Relaxed crystal structures

Sc2SiSe5 (P63/mmc), relaxed in r2SCAN+rVV10:
{"group": "P6_3/mmc", "cell": {"a": 3.695, "c": 33.614}, "sites": [["Sc", "4f", "1/3", "2/3", 0.1957], ["Si", "2a", 0, 0, 0], ["Se", "2b", 0, 0, 0.25], ["Se", "4f", "1/3", "2/3", 0.541], ["Se", "4f", "1/3", "2/3", 0.6535]]}

Sc2SiSe5 (P-1), relaxed in r2SCAN+rVV10:
{"group": "P-1", "cell": {"a": 9.898, "b": 10.755, "c": 7.649, "alpha": 90.7, "beta": 100.78, "gamma": 105.62}, "sites": [["Sc", "2i", 0.3174, 0.7026, 0.457], ["Sc", "2i", 0.3107, 0.7027, 0.9551], ["Sc", "2i", 0.0976, 0.388, 0.6425], ["Sc", "2i", 0.1042, 0.9131, 0.1584], ["Si", "2i", 0.2953, 0.0656, 0.7068], ["Si", "2i", 0.2895, 0.3293, 0.1869], ["Se", "2i", 0.0891, 0.1582, 0.1543], ["Se", "2i", 0.1128, 0.6656, 0.1631], ["Se", "2i", 0.3012, 0.4498, 0.9452], ["Se", "2i", 0.307, 0.9533, 0.9558], ["Se", "2i", 0.0965, 0.1387, 0.642], ["Se", "2i", 0.1134, 0.6416, 0.6525], ["Se", "2i", 0.3023, 0.4464, 0.4428], ["Se", "2i", 0.3071, 0.9526, 0.4602], ["Se", "2i", 0.4847, 0.2483, 0.2396], ["Se", "2i", 0.4858, 0.2475, 0.7496]]}

Sc2SiSe5 (C2/m), relaxed in r2SCAN+rVV10:
{"group": "C2/m", "cell": {"a": 6.63, "b": 18.656, "c": 6.631, "beta": 107.77}, "sites": [["Sc", "4g", 0, 0.3063, 0], ["Sc", "4h", 0, 0.1943, 0.5], ["Si", "4i", 0.1346, 0, 0.8652], ["Se", "4i", 0.2253, 0, 0.2252], ["Se", "8j", 0.2716, 0.094, 0.7279], ["Se", "8j", 0.2485, 0.2057, 0.2491]]}

Sc2Se3 (Immm), relaxed in r2SCAN+rVV10:
{"group": "Immm", "cell": {"a": 3.809, "b": 5.373, "c": 11.759}, "sites": [["Sc", "4i", 0, 0, 0.3381], ["Se", "2d", 0.5, 0, 0.5], ["Se", "4j", 0.5, 0, 0.1779]]}

Sc2SiSe5 (C2/m), relaxed in r2SCAN+rVV10:
{"group": "C2/m", "cell": {"a": 6.661, "b": 93.08, "c": 6.652, "beta": 108.7}, "sites": [["Sc", "4g", 0, 0.3854, 0], ["Sc", "4h", 0, 0.115, 0.5], ["Sc", "4g", 0, 0.1381, 0], ["Sc", "4h", 0, 0.3626, 0.5], ["Sc", "4g", 0, 0.34, 0], ["Sc", "4h", 0, 0.3206, 0.5], ["Sc", "4g", 0, 0.3016, 0], ["Sc", "4g", 0, 0.219, 0], ["Sc", "4h", 0, 0.2802, 0.5], ["Sc", "4g", 0, 0.2604, 0], ["Si", "4i", 0.1346, 0, 0.8651], ["Si", "8j", 0.1343, 0.0381, 0.8653], ["Si", "8j", 0.1334, 0.0764, 0.8651], ["Se", "4i", 0.2248, 0, 0.225], ["Se", "8j", 0.2701, 0.0191, 0.7296], ["Se", "8j", 0.2251, 0.0385, 0.2253], ["Se", "8j", 0.2682, 0.0573, 0.731], ["Se", "8j", 0.2258, 0.0775, 0.2249], ["Se", "8j", 0.2751, 0.0947, 0.7211], ["Se", "8j", 0.2452, 0.117, 0.247], ["Se", "8j", 0.2531, 0.1353, 0.7537], ["Se", "8j", 0.2543, 0.1571, 0.2524], ["Se", "8j", 0.2606, 0.1779, 0.7482], ["Se", "8j", 0.2535, 0.1992, 0.2552], ["Se", "8j", 0.2544, 0.2193, 0.7546], ["Se", "8j", 0.2465, 0.2394, 0.2435]]}

Sc2SiSe5 (P-1), relaxed in r2SCAN+rVV10:
{"group": "P-1", "cell": {"a": 6.546, "b": 6.59, "c": 11.309, "alpha": 86.35, "beta": 99.23, "gamma": 69.81}, "sites": [["Sc", "2i", 0.2181, 0.0244, 0.4084], ["Sc", "2i", 0.7141, 0.5165, 0.404], ["Si", "2i", 0.0809, 0.0268, 0.1219], ["Se", "2i", 0.1074, 0.1899, 0.9437], ["Se", "2i", 0.9051, 0.2928, 0.2289], ["Se", "2i", 0.4273, 0.8531, 0.2327], ["Se", "2i", 0.4675, 0.276, 0.424], ["Se", "2i", 0.9745, 0.7621, 0.4206]]}

Sc2SiSe5 (Imm2), relaxed in r2SCAN+rVV10:
{"group": "Imm2", "cell": {"a": 3.761, "b": 18.889, "c": 5.415}, "sites": [["Sc", "4d", 0, 0.3056, 0.965], ["Si", "2a", 0, 0, 0.2731], ["Se", "2b", 0, 0.5, 0.5174], ["Se", "4d", 0, 0.0945, 0.5346], ["Se", "4d", 0, 0.2952, 0.4726]]}

Sc2SiSe5 (Fddd), relaxed in r2SCAN+rVV10:
{"group": "Fddd", "origin": 2, "cell": {"a": 10.714, "b": 7.815, "c": 37.316}, "sites": [["Sc", "16g", 0.125, 0.125, 0.7779], ["Sc", "16g", 0.125, 0.125, 0.2781], ["Si", "16e", 0.2597, 0.125, 0.125], ["Se", "16f", 0.125, 0.3503, 0.125], ["Se", "32h", 0.3968, 0.1252, 0.172], ["Se", "32h", 0.1253, 0.3738, 0.2279]]}

Sc2SiSe5 (C2/m), relaxed in r2SCAN+rVV10:
{"group": "C2/m", "cell": {"a": 13.552, "b": 7.759, "c": 15.844, "beta": 105.44}, "sites": [["Sc", "4i", 0.0173, 0, 0.306], ["Sc", "4i", 0.2574, 0, 0.4964], ["Sc", "8j", 0.2243, 0.2477, 0.6987], ["Si", "4i", 0.1054, 0, 0.0513], ["Si", "4i", 0.1912, 0, 0.8606], ["Se", "4g", 0, 0.2272, 0], ["Se", "4i", 0.1173, 0, 0.597], ["Se", "4i", 0.1554, 0, 0.2018], ["Se", "4i", 0.2536, 0, 0.0105], ["Se", "4i", 0.3343, 0, 0.8121], ["Se", "4i", 0.3803, 0, 0.3945], ["Se", "8j", 0.0956, 0.2354, 0.8034], ["Se", "8j", 0.1387, 0.2475, 0.3973]]}

Sc2SiSe5 (C2/m), relaxed in r2SCAN+rVV10:
{"group": "C2/m", "cell": {"a": 13.403, "b": 7.687, "c": 15.762, "beta": 105.03}, "sites": [["Sc", "4i", 0.3596, 0, 0.3012], ["Sc", "4i", 0.2419, 0, 0.497], ["Sc", "8j", 0.6046, 0.2554, 0.2975], ["Si", "4i", 0.109, 0, 0.041], ["Si", "4i", 0.8127, 0, 0.1612], ["Se", "4g", 0, 0.229, 0], ["Se", "4i", 0.5552, 0, 0.3925], ["Se", "4i", 0.1642, 0, 0.1941], ["Se", "4i", 0.2529, 0, -0.0093], ["Se", "4i", 0.6554, 0, 0.1912], ["Se", "4i", 0.0564, 0, 0.395], ["Se", "8j", 0.9066, 0.251, 0.1957], ["Se", "8j", 0.3006, 0.2439, 0.3985]]}
